Relaxed surfaces of CoNi3 (Pm-3m)

Miller indices refer to the conventional cell with roughly a = 3.5 Å. A slab's termination, or an adsorbate's site, needn't be the most stable one. Unless it was free, the lattice is the bulk crystal's, which may come from another functional.

A (111) slab (6 Co and 18 Ni atoms, net moment 24.9 μB), relaxed in r2SCAN:
24
Lattice="4.9386 0 0 2.4693 4.277 0 0 0 24.101" pbc="T T F"
Co 0 0 7.036
Ni 3.713 2.144 7.053
Ni 6.165 2.144 7.053
Ni 4.939 4.267 7.053
Ni 1.241 0.716 9.03
Ni 3.698 0.716 9.03
Ni 2.469 2.845 9.03
Co 4.939 2.851 9.002
Ni 4.939 1.427 11.035
Ni 3.705 3.564 11.035
Ni 6.172 3.564 11.035
Co 2.469 1.426 11.051
Co 0 0 13.05
Ni 3.705 2.139 13.066
Ni 6.172 2.139 13.066
Ni 4.939 4.276 13.066
Ni 1.229 0.709 15.071
Ni 3.71 0.709 15.071
Ni 2.469 2.858 15.071
Co 4.939 2.851 15.099
Ni 4.939 1.436 17.048
Ni 3.713 3.559 17.048
Ni 6.165 3.559 17.048
Co 2.469 1.426 17.065

A (221) slab (18 Co and 54 Ni atoms, net moment 76.2 μB), relaxed in r2SCAN:
72
Lattice="4.9386 0 0 0 14.8159 0 0 0 24.4964" pbc="T T F"
Ni 1.236 1.204 7.153
Ni 3.702 1.204 7.153
Co 0 6.53 7.708
Ni 2.469 6.535 7.698
Ni 0 13.998 7.677
Co 2.469 14.016 7.66
Ni 1.241 4.516 8.202
Ni 3.698 4.516 8.202
Ni 1.226 11.964 8.228
Ni 3.713 11.964 8.228
Co 2.469 2.499 8.697
Co 0 9.895 8.734
Ni 2.469 9.898 8.746
Ni 0 2.49 8.772
Ni 1.237 7.865 9.284
Ni 3.702 7.865 9.284
Ni 1.228 0.426 9.395
Ni 3.711 0.426 9.395
Ni 0 5.756 9.935
Co 2.469 5.76 9.885
Co 0 13.15 9.947
Ni 2.469 13.165 9.957
Ni 1.234 3.686 10.522
Ni 3.704 3.686 10.522
Ni 1.239 11.092 10.488
Ni 3.7 11.092 10.488
Co 2.469 9.043 11.039
Co 0 1.657 11.109
Ni 2.469 1.654 11.104
Ni 0 9.042 11.067
Ni 1.235 6.994 11.653
Ni 3.704 6.994 11.653
Ni 1.233 14.421 11.691
Ni 3.706 14.421 11.691
Co 0 4.939 12.248
Ni 2.469 4.939 12.248
Ni 0 12.347 12.248
Co 2.469 12.347 12.248
Ni 1.235 2.883 12.843
Ni 3.704 2.883 12.843
Ni 1.233 10.272 12.805
Ni 3.706 10.272 12.805
Ni 0 0.836 13.43
Co 0 8.22 13.388
Ni 2.469 8.223 13.392
Co 2.469 0.834 13.458
Ni 1.234 6.191 13.975
Ni 3.704 6.191 13.975
Ni 1.239 13.601 14.009
Ni 3.7 13.601 14.009
Co 0 11.544 14.55
Ni 2.469 11.528 14.54
Ni 0 4.122 14.561
Co 2.469 4.117 14.611
Ni 1.228 9.452 15.101
Ni 3.711 9.452 15.101
Ni 1.237 2.012 15.213
Ni 3.702 2.012 15.213
Ni 0 7.387 15.725
Co 2.469 7.378 15.799
Co 0 14.798 15.762
Ni 2.469 14.795 15.75
Ni 1.241 5.361 16.295
Ni 3.698 5.361 16.295
Ni 1.226 12.729 16.268
Ni 3.713 12.729 16.268
Co 0 3.347 16.788
Ni 2.469 3.343 16.798
Ni 0 10.695 16.819
Co 2.469 10.677 16.837
Ni 1.236 8.673 17.343
Ni 3.702 8.673 17.343

A (110) slab (10 Co and 30 Ni atoms, net moment 42 μB), relaxed in r2SCAN:
40
Lattice="4.9386 0 0 0 6.9843 0 0 0 26.3666" pbc="T T F"
Co 0 0 7.172
Ni 2.469 0 7.166
Ni 1.245 1.766 8.282
Ni 3.693 1.766 8.282
Ni 1.245 5.218 8.282
Ni 3.693 5.218 8.282
Co 2.469 0 9.446
Co 2.469 3.492 9.412
Ni 0 0 9.523
Ni 0 3.492 9.464
Ni 1.239 1.768 10.727
Ni 3.7 1.768 10.727
Ni 1.239 5.217 10.727
Ni 3.7 5.217 10.727
Co 0 0 11.943
Ni 2.469 0 11.936
Ni 2.469 3.492 11.95
Co 0 3.492 11.951
Ni 1.235 1.746 13.183
Ni 3.704 1.746 13.183
Ni 1.235 5.238 13.183
Ni 3.704 5.238 13.183
Ni 0 0 14.417
Co 2.469 0 14.416
Ni 0 3.492 14.43
Co 2.469 3.492 14.424
Ni 1.23 1.724 15.639
Ni 3.708 1.724 15.639
Ni 1.23 5.26 15.639
Ni 3.708 5.26 15.639
Ni 2.469 3.492 16.844
Ni 2.469 0 16.902
Co 0 3.492 16.92
Co 0 0 16.954
Ni 1.224 1.726 18.085
Ni 3.715 1.726 18.085
Ni 1.224 5.259 18.085
Ni 3.715 5.259 18.085
Ni 0 3.492 19.201
Co 2.469 3.492 19.195

A (100) slab (3 Co and 9 Ni atoms, net moment 12.9 μB), relaxed in r2SCAN with the first 4 atoms held:
12
Lattice="3.4921 0 0 0 3.4921 0 0 0 22.7504" pbc="T T F"
Ni 1.746 0 10.502
Ni 0 1.746 10.502
Co 0 0 12.248
Ni 1.746 1.746 12.248
Ni 1.746 0 7.086
Ni 0 1.746 7.086
Co 0 0 8.705
Ni 1.746 1.746 8.767
Ni 1.746 0 14.009
Ni 0 1.746 14.009
Ni 1.746 1.746 15.671
Co 0 0 15.764
